Relaxed structures: Ba3Sb on amorphous SiO2

The learned potential PET-MAD made the oxide and the electrode by melting and quenching. DFT then relaxed the atoms toward forces of 0.1 eV/Å.

A periodic stack of oxide and electrode (Ba17O68Sb5Si34), relaxed in r2SCAN:
124
Lattice="10.5 0 0 0 10.5 0 0 0 24.8902" pbc="T T T"
O 3.531 1.704 0.103
Si 1.733 7.282 0.128
O 5.936 7.674 0.195
O 7.926 3.191 0.328
O 1.294 5.721 0.276
O 8.32 8.931 0.293
Si 4.543 8.517 0.4
Si 2.336 2.515 0.787
Si 7.304 7.924 1.036
O 6.031 1.402 1.069
O 8.13 6.552 1.429
O 1.285 8.204 1.377
Si 7.38 2.204 1.51
O 1.415 1.511 1.651
O 2.966 3.632 1.776
O 8.518 1.11 1.933
O 4.296 8.798 1.976
O 6.816 8.46 2.49
O 6.969 3.094 2.811
O 10.034 9.468 2.785
Si 1.058 8.834 2.86
Si 8.301 6.233 2.996
Si 9.244 0.347 3.177
Si 1.446 1.188 3.239
Si 5.342 8.659 3.203
O 1.945 10.133 3.337
Si 3.057 3.686 3.39
O 9.276 4.994 3.557
O 10.426 1.285 3.814
O 6.878 6.03 3.764
O 4.592 3.686 3.853
O 2.328 5.045 3.865
O 1.498 7.637 3.88
O 2.357 2.316 3.965
O 9.14 7.299 3.973
O 5.555 9.978 4.067
Si 6.069 3.117 4.166
O 4.732 7.555 4.189
O 8.166 0.115 4.359
Si 1.946 6.339 4.762
O 6.053 1.707 4.89
Si 9.605 5.984 4.861
Si 6.644 0.218 4.995
Si 6.85 5.623 5.346
O 6.664 4.034 5.359
O 0.54 5.931 5.55
O 3.085 6.589 5.872
Si 4.501 7.585 5.87
O 8.392 5.836 5.98
O 5.721 6.341 6.23
O 6.813 10.247 6.498
Ba 9.214 10.406 7.264
Ba 4.321 5.008 8.329
Ba 5.052 9.971 8.332
Ba 9.029 5.62 8.614
Ba 1.143 2.297 9.966
Sb 8.749 8.743 10.196
Ba 1.655 8.186 10.363
Ba 6.913 2.392 11.576
Ba 6.1 7.643 12.092
Ba 3.208 4.719 12.662
Ba 3.425 0.548 12.848
Ba 9.962 6.024 12.79
Sb 0.298 2.706 13.202
Ba 9.51 10.048 13.437
Sb 2.316 7.948 13.911
Sb 4.97 2.879 15.004
Sb 7.87 7.385 15.254
Ba 8.228 3.824 15.477
Ba 1.769 2.186 16.309
Ba 6.186 10.316 16.253
Ba 4.637 6.29 16.585
Ba 0.354 7.997 16.872
O 2.486 10.334 18.326
Si 3.705 9.075 18.573
O 7.279 0.467 18.844
O 4.137 4.55 18.915
O 2.599 2.344 19.016
O 5.261 6.886 18.996
O 9.47 9.279 19.027
O 4.959 10.198 19.031
O 5.222 2.291 19.391
Si 2.295 0.842 19.579
Si 5.875 0.861 19.677
Si 3.874 3.151 19.669
Si 8.048 9.827 19.721
Si 4.768 5.739 19.92
O 0.757 0.69 20.052
O 3.198 8.665 20.159
O 7.031 8.711 20.277
Si 10.29 9.95 20.33
O 8.903 0.035 20.946
O 3.274 0.621 20.865
O 5.889 4.922 20.881
O 3.495 5.989 20.96
O 6.479 0.949 21.193
O 3.437 3.405 21.213
O 0.415 8.755 21.206
Si 3.504 9.59 21.447
Si 6.394 8.456 21.771
Si 3.25 4.803 22.046
O 5.031 9.353 21.953
O 5.902 7.013 22.206
Si 5.922 5.424 22.447
Si 6.963 1.51 22.639
O 7.928 2.813 22.569
O 1.778 4.899 22.709
O 7.694 8.694 22.706
O 2.391 9.519 22.655
Si 0.863 8.962 22.761
O 4.5 4.928 23.109
O 5.565 1.766 23.419
O 7.178 5.064 23.407
O 10.133 9.813 23.43
O 7.793 0.536 23.638
O 9.774 4.47 23.749
O 0.932 7.638 23.651
Si 8.535 9.617 23.723
Si 8.245 3.884 23.768
Si 0.883 4.598 24.039
O 1.376 3.164 24.575
O 4.77 9.97 24.611
Si 4.983 1.074 24.762
O 3.314 7.604 24.757

A periodic stack of oxide and electrode (Ba17O68Sb5Si34), relaxed in r2SCAN:
124
Lattice="10.5 0 0 0 10.5 0 0 0 25.2422" pbc="T T T"
O 3.426 0.287 0.304
O 1.415 6.054 0.494
O 2.724 3.745 0.637
O 5.197 8.901 0.993
Si 6.602 8.127 1.144
O 10.173 7.944 1.308
O 7.821 9.126 1.494
Si 4.163 10.02 1.499
Si 0.576 6.676 1.752
O 1.604 1.642 2.047
Si 2.484 3.022 2.071
O 9.94 10.494 2.078
Si 9.285 9.012 2.167
O 10.1 5.471 2.274
O 2.982 9.28 2.316
O 5.024 0.563 2.365
O 6.421 7.052 2.353
O 9.884 2.753 2.648
Si 0.146 1.293 2.727
O 3.862 2.836 2.879
O 1.662 4.071 3.013
O 1.48 7.233 3.015
Si 0.031 4.167 3.131
O 3.962 7.008 3.373
Si 2.774 8.141 3.431
Si 4.715 1.599 3.559
Si 5.547 7.331 3.69
O 9.131 8.406 3.671
O 6.056 2.273 4.114
O 0.261 0.901 4.287
O 5.644 8.795 4.376
O 3.726 0.887 4.627
O 10.339 4.455 4.696
O 7.714 4.388 4.786
O 2.758 8.871 4.887
O 5.931 6.513 5.046
Ba 3.544 4.893 5.31
Si 9.047 8.206 5.28
Si 6.526 3.278 5.389
Si 9.031 4.954 5.515
O 9.281 6.594 5.7
Si 3.212 10.264 5.717
Si 0.212 0.341 5.799
O 10.094 9.318 5.893
Si 6.001 8.052 5.971
O 7.637 8.55 5.962
O 7.567 2.169 6.14
O 1.749 0.3 6.296
O 9.993 1.45 6.747
O 9.146 4.149 6.963
O 4.125 10.3 7.014
Si 8.79 2.496 7.167
Ba 6.548 10.353 8.195
Sb 2.766 4.933 8.527
O 8.281 2.246 8.644
Ba 2.629 1.428 8.684
Ba 10.172 6.35 8.741
Ba 6.159 4.266 8.901
Ba 3.841 7.799 10.327
Sb 7.328 7.44 10.397
Ba 9.153 1.785 11.019
Sb 5.202 1.637 11.149
Ba 2.587 4.313 11.987
Ba 10.167 7.377 12.802
Ba 6.35 5.02 12.921
Ba 6.531 9.502 13.138
Ba 2.585 0.396 13.612
Sb 9.732 0.085 13.847
Sb 3.569 7.25 13.974
Ba 9.539 3.128 15.517
Ba 2.807 4.716 16.725
Ba 9.542 9.122 16.791
Ba 5.301 7.842 17.107
O 0.417 4.574 17.465
Si 0.553 1.603 18.149
O 2.203 1.855 18.546
O 4.141 6.125 18.645
O 8.514 4.391 18.654
Si 10.159 4.297 18.832
Si 7.397 5.727 18.794
O 0.261 0.106 18.984
O 4.795 1.058 19.126
O 10.36 2.726 19.298
O 3.946 3.64 19.316
Ba 7.59 2.019 19.447
Si 3.484 2.115 19.436
O 0.016 8.001 19.429
O 6.254 4.842 19.759
Si 4.634 5.093 19.751
O 0.088 5.366 20.03
O 8.285 6.606 19.956
Si 0.138 9.495 20.117
Si 9.835 6.769 20.331
Si 4.601 0.404 20.629
O 4.021 9.403 20.779
O 9.219 9.676 20.947
O 3.425 1.512 20.991
O 1.383 9.517 21.142
O 4.124 5.348 21.294
O 6.005 0.584 21.458
Si 2.769 9.037 21.793
O 9.953 7.37 21.875
O 2.749 7.46 22.102
Si 9.018 8.667 22.24
O 7.546 8.039 22.442
O 10.132 1.779 22.581
Si 3.759 6.267 22.56
Si 6.115 0.533 23.111
O 5.122 6.998 23.083
O 3.03 9.87 23.146
O 7.593 1.111 23.497
Si 6.335 7.962 23.509
O 9.39 9.691 23.475
Si 9.208 0.819 23.605
O 4.803 1.343 23.628
O 5.89 9.525 23.631
O 3.025 5.391 23.74
O 2.1 1.721 23.81
Si 0.594 2.301 23.856
Si 3.331 0.703 24.004
O 0.788 3.896 24.157
Si 1.992 4.799 24.85
O 10.049 1.474 24.883
O 6.878 7.442 24.948

A periodic stack of oxide and electrode (Ba17O68Sb5Si34), relaxed in r2SCAN:
124
Lattice="10.5 0 0 0 10.5 0 0 0 25.4318" pbc="T T T"
Si 2.998 5.197 0.072
O 0.829 1.859 0.167
Si 1.535 9.321 0.289
O 1.465 5.296 0.607
Si 0.33 6.456 0.652
O 1.082 7.867 0.741
O 3.881 4.308 1.103
Si 3.979 2.681 1.164
O 6.399 8.192 1.354
O 1.62 10.29 1.571
Si 1.31 1.38 1.665
O 5.387 2.11 1.686
O 9.831 6.434 1.913
O 2.697 2.139 2
O 7.102 0.087 2.336
O 0.107 1.603 2.722
Si 6.91 8.991 2.675
Si 6.264 1.407 2.843
O 8.337 8.305 3.18
Si 9.425 7.076 3.346
O 7.22 2.543 3.506
O 5.721 8.881 3.781
O 5.284 0.89 4.006
O 8.647 5.877 4.129
O 10.313 3.677 4.218
O 0.279 7.323 4.242
Si 10.404 2.045 4.277
O 4.193 3.713 4.373
O 3.217 10.126 4.649
Si 4.861 9.974 4.72
O 4.851 6.317 4.906
O 1.21 1.479 5.026
Si 9.408 4.751 5.02
O 8.993 1.594 5.053
Si 7.62 2.565 5.092
O 2.286 5.612 5.082
Si 3.86 5.153 5.2
Si 1.054 6.576 5.531
Si 2.467 0.667 5.694
Si 4.659 2.919 5.743
O 8.191 3.962 5.725
O 6.221 2.424 5.918
O 10.37 5.51 6.087
O 3.658 1.729 6.158
O 5.345 9.68 6.203
Ba 6.457 7.376 6.258
O 4.292 4.288 6.646
O 1.356 7.623 6.689
O 2.005 10.496 7.04
Ba 10.385 9.56 7.832
Si 2.108 7.24 8.393
Ba 4.153 10.296 8.454
Ba 10.281 4.939 8.889
Ba 4.232 4.89 9.319
Sb 6.332 2.091 10.301
Ba 1.288 8.078 11.502
Ba 9.581 1.564 11.574
Ba 6.452 9.391 12.226
Sb 0.949 4.615 12.298
Ba 7.745 4.957 12.654
Ba 3.945 2.401 12.816
Sb 2.455 10.062 14.286
Sb 7.618 1.705 14.409
Ba 3.387 6.587 14.577
Ba 9.541 9.402 15.236
Sb 6.685 7.392 15.34
Ba 0.633 2.635 15.511
Ba 5.185 0.14 16.399
Ba 6.701 4.058 16.552
Si 9.681 0.791 18.116
O 10.317 2.482 18.315
O 6.023 2.255 18.453
Ba 7.629 7.496 18.587
O 0.464 7.563 19.131
O 0.292 10.377 19.089
O 8.378 1.026 19.204
O 0.986 4.783 19.232
Si 6.828 1.338 19.475
Si 0.129 3.386 19.6
O 6.008 10.358 19.555
Ba 4.45 3.97 19.704
Si 0.328 9.029 19.934
Si 0.99 6.245 19.968
O 9.361 3.916 20.524
O 2.518 6.588 20.489
O 1.038 2.497 20.636
O 4.237 8.644 20.629
O 9.334 8.887 20.603
Si 5.521 9.583 20.909
O 6.648 2.01 20.99
O 1.583 8.98 20.996
O 0.007 6.131 21.263
Si 2.874 8.009 21.258
O 6.817 8.656 21.333
Si 9.745 4.81 21.845
Si 8.347 8.955 21.87
O 5.126 0.193 22.032
Si 5.85 1.632 22.345
Si 0.977 2.528 22.254
O 4.871 2.9 22.64
O 8.341 10.401 22.568
O 0.321 3.945 22.704
O 2.469 2.311 22.774
O 8.535 5.284 22.81
O 3.12 7.719 22.828
O 8.846 7.866 22.918
O 0.15 1.358 22.972
O 6.653 1.438 23.728
Si 3.603 2.976 23.676
Si 8.661 6.556 23.83
Si 7.808 0.362 24.041
O 3.148 4.48 24.041
Si 3.718 7.962 24.318
O 5.287 8.287 24.268
Si 10.496 0.968 24.53
O 9.973 6.329 24.725
O 0.445 9.92 24.68
O 7.376 6.822 24.767
O 7.419 9.538 24.848
O 8.935 1.124 24.887
O 3.878 2.166 25.039
O 2.968 9.222 24.985
Si 6.605 8.191 25.191
O 3.567 6.679 25.28

A periodic stack of oxide and electrode (Ba17O68Sb5Si34), relaxed in r2SCAN:
124
Lattice="10.5 0 0 0 10.5 0 0 0 25.3222" pbc="T T T"
Si 1.986 2.192 0.207
Si 7.995 3.92 0.303
O 6.637 4.801 0.375
O 4.169 8.607 0.466
O 9.294 4.698 0.872
Si 5.172 5.237 0.906
O 0.663 2.758 0.952
O 8.547 8.815 0.964
O 3.22 1.997 1.209
O 7.854 2.605 1.238
Si 0.096 4.115 1.635
O 1.247 5.245 1.607
O 5.171 6.614 1.755
O 4.583 4.124 1.886
Si 4.117 7.832 1.945
O 5.644 1.757 2.23
O 2.603 7.34 2.183
Si 4.272 2.599 2.268
O 10.403 7.399 2.282
Si 9.409 8.692 2.337
O 10.315 10.031 2.482
Si 7.131 2.244 2.637
Si 1.253 6.563 2.571
O 10.247 3.869 3.211
O 4.526 8.714 3.215
O 7.927 1.068 3.422
O 8.322 8.632 3.513
O 1.657 1.028 3.601
O 7.063 3.537 3.656
O 3.689 2.621 3.766
Si 0.632 10.29 3.873
O 1.244 5.886 4.088
O 1.24 8.957 4.422
Si 0.501 4.472 4.523
O 5.332 0.232 4.61
Si 2.464 2.004 4.595
Si 4.972 9.139 4.719
Si 8.562 1 4.917
O 8.338 6.461 4.931
O 10.055 0.449 4.971
Si 7.936 8.03 4.977
O 1.533 3.299 5.05
O 6.299 8.289 5.156
Si 7.262 3.422 5.281
O 8.645 2.536 5.462
O 5.99 2.547 5.817
O 10.102 4.775 5.824
Si 5.927 0.941 5.931
O 3.828 9.145 5.895
O 7.478 0.391 5.997
O 2.845 1.251 5.971
O 8.809 8.65 6.159
O 7.408 4.636 6.283
Si 8.71 5.708 6.408
Ba 0.829 7.837 6.496
Si 3.373 10.43 7.006
O 5.066 0.535 7.24
Ba 0.381 2.324 7.407
Ba 7.871 9.197 8.4
Ba 4.996 2.227 9.495
Ba 1.519 10.188 10.145
Sb 9.406 8.283 11.531
Ba 10.063 4.957 11.888
Ba 6.081 7.362 12.105
Ba 7.782 0.804 12.868
Sb 6.758 4.173 13.353
Ba 2.29 8.661 13.561
Ba 3.439 2.657 14.491
Sb 1.347 5.639 14.942
Sb 0.31 0.665 15.036
Ba 9.139 8.116 15.046
Sb 5.561 9.345 15.081
Ba 9.08 3.629 15.937
Ba 5.255 6.027 16.225
O 7.278 4.902 17.473
Ba 2.607 10.238 17.456
Si 4.253 2.979 17.931
Ba 6.581 0.599 18.017
Ba 1.821 5.23 18.23
O 5.754 3.181 18.909
Si 7.062 4.161 18.856
O 8.35 3.058 19.018
O 2.952 2.935 19.171
O 0.413 3.112 19.837
O 1.579 0.73 20.014
O 9.529 0.892 20.066
Si 9.404 2.507 20.122
O 7.144 5.21 20.139
O 0.765 8.949 20.086
Si 1.856 2.328 20.161
O 9.162 6.976 20.287
Si 0.17 10.441 20.825
Si 10.215 8.01 20.973
Ba 3.406 8.878 21.029
Si 7.935 6.227 21.097
O 8.872 2.921 21.587
O 9.522 9.337 21.57
O 2.224 2.689 21.694
O 7 7.406 21.774
O 0.599 7.15 22.06
O 0.716 0.505 22.312
O 8.605 5.426 22.337
O 2.78 5.01 22.642
Si 9.159 3.969 22.779
Si 1.852 3.691 22.882
O 0.268 4.025 22.988
Si 6.696 8.261 23.111
O 5.282 9.19 23.127
O 3.665 7.342 23.395
Si 0.73 7.504 23.653
O 1.495 8.948 23.707
O 7.799 9.22 23.717
Si 0.821 10.433 23.819
Si 3.047 5.935 23.933
O 8.349 3.508 24.096
O 2.364 3.212 24.332
O 6.117 7.325 24.348
O 9.787 7.655 24.329
Si 4.71 8.175 24.335
O 1.575 6.389 24.454
O 9.916 10.315 24.587
O 1.768 0.791 24.776
Si 8.994 9.011 24.764
O 4.092 5.393 25.013

A periodic stack of oxide and electrode (Ba17O68Sb5Si34), relaxed in r2SCAN:
124
Lattice="10.5 0 0 0 10.5 0 0 0 24.7273" pbc="T T T"
Si 0.51 0.475 0.223
Si 0.733 6.042 0.519
O 7.617 9.684 0.675
O 1.26 1.879 0.758
Si 0.259 3.209 0.962
O 4.846 8.063 1.086
O 0.882 4.636 1.327
O 0.918 9.871 1.351
Ba 3.882 1.338 1.468
Si 4.895 4.442 1.487
O 0.488 7.234 1.587
O 3.8 5.736 1.683
O 9.714 2.797 2.114
O 6.317 5.047 2.151
Si 4.042 7.215 2.263
Si 1.153 8.522 2.275
Si 7.611 9.948 2.273
O 2.702 8.159 2.481
O 6.392 0.556 2.561
O 9.069 0.042 2.72
O 7.32 8.669 3.195
O 8.581 4.722 3.476
Si 9.429 3.397 3.604
O 4.852 7.031 3.634
Si 6.958 5.058 3.652
O 0.402 8.928 3.678
Si 10.158 10.369 3.919
Si 5.616 0.297 4.006
O 0.799 1.046 4.047
O 5.073 9.32 4.017
O 4.329 1.302 4.149
Si 6.133 7.958 4.234
O 0.395 3.622 4.32
O 7.111 6.54 4.325
O 8.678 2.276 4.516
O 6.21 4.08 4.644
Si 0.996 2.321 5.096
O 6.658 0.557 5.188
O 9.371 10.399 5.368
O 2.526 2.62 5.517
Si 3.698 1.459 5.719
Si 8.982 1.445 5.878
O 6.372 8.203 5.863
Ba 9.015 7.576 6.106
O 3.066 0.163 6.305
O 10.458 2.053 6.377
O 5.029 2.011 6.6
Ba 5.236 5.102 6.551
Si 6.326 0.976 6.731
O 7.862 1.558 7.051
Si 6.339 8.464 7.607
O 5.901 10.232 7.635
Ba 3.266 9.413 8.423
Ba 0.02 3.932 8.752
Sb 0.396 7.346 9.163
Ba 7.577 6.698 10.092
Ba 9.75 10.296 11.112
Ba 5.668 2.718 11.414
Sb 9.154 3.314 11.815
Ba 0.998 6.342 12.423
Ba 4.678 8.606 13.359
Sb 4.254 5.117 13.482
Ba 1.527 2.447 13.901
Sb 0.822 9.453 14.092
Ba 7.624 4.611 14.638
Ba 8.447 0.637 15.862
Sb 5.996 8.709 16.53
Si 10.317 3.325 16.61
Ba 9.588 7.17 16.848
Ba 2.713 9.652 16.867
Ba 4.646 5.54 16.986
O 7.308 5.186 17.318
O 8.844 3.051 17.585
O 1.673 7.263 17.564
O 1.152 2.909 17.7
Si 8.081 4.272 18.385
Si 1.913 7.108 19.119
O 2.21 0.854 19.205
Si 1.294 2.309 19.183
Si 9.728 0.307 19.33
O 9.225 5.058 19.276
O 3.051 5.893 19.419
O 8.7 7.59 19.441
O 6.991 3.719 19.503
O 2.513 8.618 19.579
O 10.374 1.825 19.768
Ba 6.612 8.742 19.788
O 0.641 6.681 20.028
O 2.015 3.44 20.136
Si 9.522 6.42 20.136
Si 1.891 10.033 20.167
O 8.308 0.304 20.323
O 0.301 9.878 20.311
O 4.54 3.896 20.402
Si 3.071 4.615 20.48
Si 6.07 3.432 20.787
O 6.344 1.849 21.191
Si 7.753 1.112 21.601
O 2.703 10.256 21.565
O 9.154 6.217 21.716
O 2.739 5.324 21.915
O 6.418 4.254 22.124
O 8.852 2.13 22.221
O 1.942 7.938 22.551
O 7.483 0.056 22.815
Si 2.32 9.481 22.928
Si 2.711 6.539 22.974
Si 8.825 6.571 23.252
O 4.228 6.989 23.319
O 8.586 8.184 23.403
O 6.05 8.681 23.552
O 1.153 10.377 23.6
Si 6.691 4.38 23.722
Si 8.932 2.351 23.818
O 7.559 5.746 23.815
Si 7.505 9.3 23.837
O 3.569 9.461 23.993
O 7.51 3.022 24.245
O 10.091 3.397 24.224
O 10.034 6.158 24.209
Si 4.678 8.246 24.226
O 2.068 6.107 24.367
O 9.492 0.964 24.578
O 5.335 4.499 24.555

A periodic stack of oxide and electrode (Ba17O68Sb5Si34), relaxed in r2SCAN:
124
Lattice="10.5 0 0 0 10.5 0 0 0 24.0548" pbc="T T T"
Si 3.369 5.988 0.011
Si 6.274 4.94 0.205
O 2.521 4.602 0.288
O 4.924 5.771 0.446
O 8.659 2.987 0.682
O 4.961 9.598 0.702
Si 10.328 7.039 0.816
Si 3.544 10.425 0.783
O 8.714 7.2 0.89
O 7.505 10.202 0.898
O 0.163 5.471 1.008
O 2.342 9.377 0.965
O 2.907 6.88 1.305
O 0.639 2.943 1.444
Si 1.33 4.419 1.39
O 7.043 5.17 1.65
Si 9.609 2.636 1.978
O 0.558 7.857 2.019
Si 2.15 8.145 1.956
O 3.385 0.831 2.103
Si 7.842 6.537 2.073
Si 7.847 0.388 2.334
O 9.348 1.037 2.311
O 6.643 7.548 2.551
O 6.854 1.613 2.684
O 4.595 3.064 2.678
O 1.921 4.702 2.897
Si 3.621 1.86 3.292
O 9.308 3.533 3.272
O 8.86 6.356 3.295
Ba 4.755 5.592 3.366
O 2.763 8.391 3.419
O 7.713 9.763 3.521
Si 5.865 2.455 3.649
Si 6.723 8.515 3.889
O 2.257 2.369 4.001
O 5.221 8.958 4.241
O 4.788 1.387 4.346
Si 1.885 3.946 4.368
O 6.398 3.633 4.531
Si 3.7 8.547 4.767
Si 8.79 6.651 4.902
Si 9.355 3.554 4.989
O 7.384 7.557 5.033
O 0.498 4.072 5.156
O 3.086 4.593 5.209
O 3.929 7.067 5.384
O 8.688 5.135 5.545
O 9.99 7.458 5.555
Ba 0.393 9.861 5.731
O 2.98 9.52 5.785
Si 3.581 5.713 6.536
Ba 6.644 3.916 7.072
Ba 0.245 6.013 7.642
Ba 3.701 8.619 8.176
Sb 0.497 9.326 9.146
Ba 7.809 9.086 10.352
Ba 10.411 2.07 10.455
Ba 4.658 0.879 11.932
Ba 0.821 7.974 12.373
Sb 1.605 4.447 12.599
Ba 4.644 6.517 12.566
Sb 8.117 1.002 13.031
Ba 8.515 4.584 13.227
Sb 3.35 9.398 14.541
Ba 0.776 1.536 14.622
Ba 7.683 8.69 15.379
Sb 5.762 5.326 15.522
Ba 5.528 1.831 15.764
Ba 2.145 5.764 15.872
O 6.66 0.271 17.443
Ba 4.866 8.349 17.743
Ba 8.323 4.607 17.78
O 8.942 1.29 18.481
Si 7.837 7.622 18.635
Si 7.327 0.896 18.741
O 1.318 1.334 18.723
O 4.091 2.026 18.888
O 1.338 5.614 18.929
O 6.456 6.473 18.87
O 6.674 2.428 18.955
Si 10.295 1.714 19.273
O 10.303 3.374 19.528
Si 2.643 1.761 19.613
O 5.116 4.426 19.616
Si 5.284 2.831 19.707
Si 1.108 4.29 19.95
O 3.076 7.204 20.146
O 6.977 0.169 20.17
O 2.288 3.226 20.212
Si 6.062 5.634 20.181
Si 1.578 6.608 20.3
O 7.782 8.228 20.264
O 5.167 8.693 20.441
O 10.167 0.959 20.671
O 7.46 4.922 20.721
O 2.965 0.692 20.762
O 0.631 7.837 20.755
Si 6.658 9.203 20.868
O 1.173 5.299 21.241
O 5.25 2.462 21.287
O 5.333 6.436 21.363
Si 4.112 7.612 21.405
O 9.115 6.659 21.837
Si 8.363 5.286 22.031
Si 10.106 7.893 22.03
Si 10.278 0.236 22.092
O 9.408 9.367 22.138
O 3.564 8.992 22.182
Si 2.802 10.387 22.156
O 7.657 2.353 22.297
O 9.419 4.105 22.444
O 1.234 10.168 22.363
O 6.651 9.246 22.535
O 3.284 6.657 22.638
Si 6.091 2.357 22.655
O 9.93 1.417 23.142
Si 8.968 2.714 23.166
O 7.304 5.531 23.211
O 5.806 1.008 23.418
O 3.255 0.74 23.469
O 0.35 7.599 23.454
O 5.786 3.499 23.758
Si 6.274 10.058 23.887

A periodic stack of oxide and electrode (Ba17O68Sb5Si34), relaxed in r2SCAN:
124
Lattice="10.5 0 0 0 10.5 0 0 0 25.7993" pbc="T T T"
O 0.769 5.619 0.063
O 7.071 7.72 0.182
O 2.474 7.576 0.436
O 5.678 5.484 0.6
Si 3.699 8.581 0.751
Si 5.396 3.946 1.012
O 6.865 3.257 1.146
O 9.556 3.939 1.206
Si 6.184 6.884 1.237
O 7.484 10.094 1.299
Si 0.447 4.774 1.393
O 4.871 7.778 1.543
O 1.742 3.843 1.703
O 3.284 9.778 1.75
Si 8.272 3.287 1.969
O 8.658 1.76 2.315
O 4.426 3.887 2.317
O 7.121 6.577 2.536
Si 8.167 0.245 2.604
O 2.946 1.714 2.625
Si 2.934 3.321 2.667
O 0.212 5.776 2.653
O 9.437 9.808 2.928
Si 2.902 0.157 3.037
O 7.957 4.15 3.307
O 1.429 10.243 3.518
Si 7.538 5.638 3.797
O 7.184 0.288 3.893
Si 0.094 9.519 4.003
Si 10.492 6.377 4.121
O 2.631 3.838 4.164
O 0.326 7.943 4.157
O 3.888 10.418 4.307
O 8.906 6.194 4.564
O 6.27 5.565 4.772
O 0.43 2.113 5.103
O 1.042 5.704 5.172
Si 2.364 4.788 5.432
Si 7.006 0.537 5.492
O 10.133 10.101 5.454
O 5.579 1.327 5.741
Si 4.155 0.491 5.8
O 3.73 5.549 5.818
Si 9.92 1.117 5.976
O 8.325 1.405 6.019
Si 5.313 5.999 6.042
O 5.344 7.612 6.098
O 2.883 1.411 6.263
O 6.899 9.664 6.319
Si 1.49 2.237 6.386
O 1.947 3.771 6.669
O 4.317 9.843 6.935
Si 5.708 8.822 7.205
O 5.952 5.324 7.336
O 0.328 1.478 7.353
Ba 8.341 6.32 7.787
Ba 4.673 3.733 8.83
Ba 3.052 9.381 9.613
Sb 10.071 8.69 9.98
Ba 9.376 1.615 10.145
Ba 6.736 8.332 11.001
Sb 5.814 1.181 11.073
Sb 3.949 6.071 11.214
Ba 0.519 5.714 11.449
Ba 6.967 4.369 12.575
Ba 3.083 2.599 12.902
Ba 10.357 9.508 13.428
Sb 10.012 2.583 13.827
Ba 3.94 7.419 14.391
Sb 7.463 7.502 14.459
Ba 6.755 0.649 14.592
Ba 10.087 5.591 15.924
Ba 1.775 0.898 16.907
Ba 6.319 4.416 17.198
Ba 6.9 8.197 17.901
O 8.389 5.751 18.168
Si 9.966 9.144 18.236
O 10.375 7.417 18.64
Si 9.51 6.171 19.244
Ba 2.436 7.984 19.228
O 2.737 0.378 19.376
O 1.107 2.514 19.401
O 0.179 5 19.389
O 9.571 9.499 19.928
Ba 5.165 0.806 20.308
Si 1.87 1.336 20.29
Si 0.279 3.652 20.252
O 9.281 3.114 20.486
O 8.89 6.432 20.72
O 0.74 0.653 21.224
O 2.959 2.2 21.211
O 6.771 2.854 21.158
Si 9.86 10.271 21.281
O 8.584 0.797 21.549
Si 8.338 2.37 21.539
O 2.086 7.174 21.495
Si 5.218 8.228 21.513
O 6.871 7.895 21.559
O 0.979 3.764 21.724
O 3.364 4.842 21.818
Si 7.898 6.725 21.964
Si 2.54 3.511 22.134
O 7.039 5.378 22.296
Si 3.087 6.383 22.41
Si 6.797 3.829 22.549
O 4.575 7.048 22.48
O 9.974 9.359 22.592
O 5.082 9.594 22.562
O 8.216 3.103 23.007
O 8.76 7.138 23.274
O 5.489 3.511 23.391
O 2.88 3.042 23.651
Si 9.712 8.343 23.809
O 2.59 6.147 23.973
O 4.604 1.105 24.06
Si 5.099 10.064 24.112
Si 4.359 2.681 24.213
O 0.595 7.79 24.39
O 6.611 10.011 24.663
O 9.02 9.148 25.047
Si 1.621 6.775 25.095
O 4.176 9.206 25.129
O 4.515 3.142 25.732
Si 7.561 9.244 25.715
